Relaxed crystal structures

CsNa2F3 (Immm), relaxed in r2SCAN:
{"group": "Immm", "cell": {"a": 3.965, "b": 4.529, "c": 11.548}, "sites": [["Cs", "2a", 0, 0, 0], ["Na", "4i", 0, 0, 0.3081], ["F", "2c", 0.5, 0.5, 0], ["F", "4j", 0.5, 0, 0.2159]]}

Rb2CdF4 (I4/mmm), relaxed in r2SCAN:
{"group": "I4/mmm", "cell": {"a": 4.41, "c": 13.902}, "sites": [["Rb", "4e", 0, 0, 0.3552], ["Cd", "2a", 0, 0, 0], ["F", "4c", 0, 0.5, 0], ["F", "4e", 0, 0, 0.1591]]}

AgMgF3 (R-3c), relaxed in r2SCAN:
{"group": "R-3c", "cell": {"a": 5.527, "c": 13.507}, "sites": [["Ag", "6a", 0, 0, 0.25], ["Mg", "6b", 0, 0, 0], ["F", "18e", 0.4398, 0, 0.25]]}
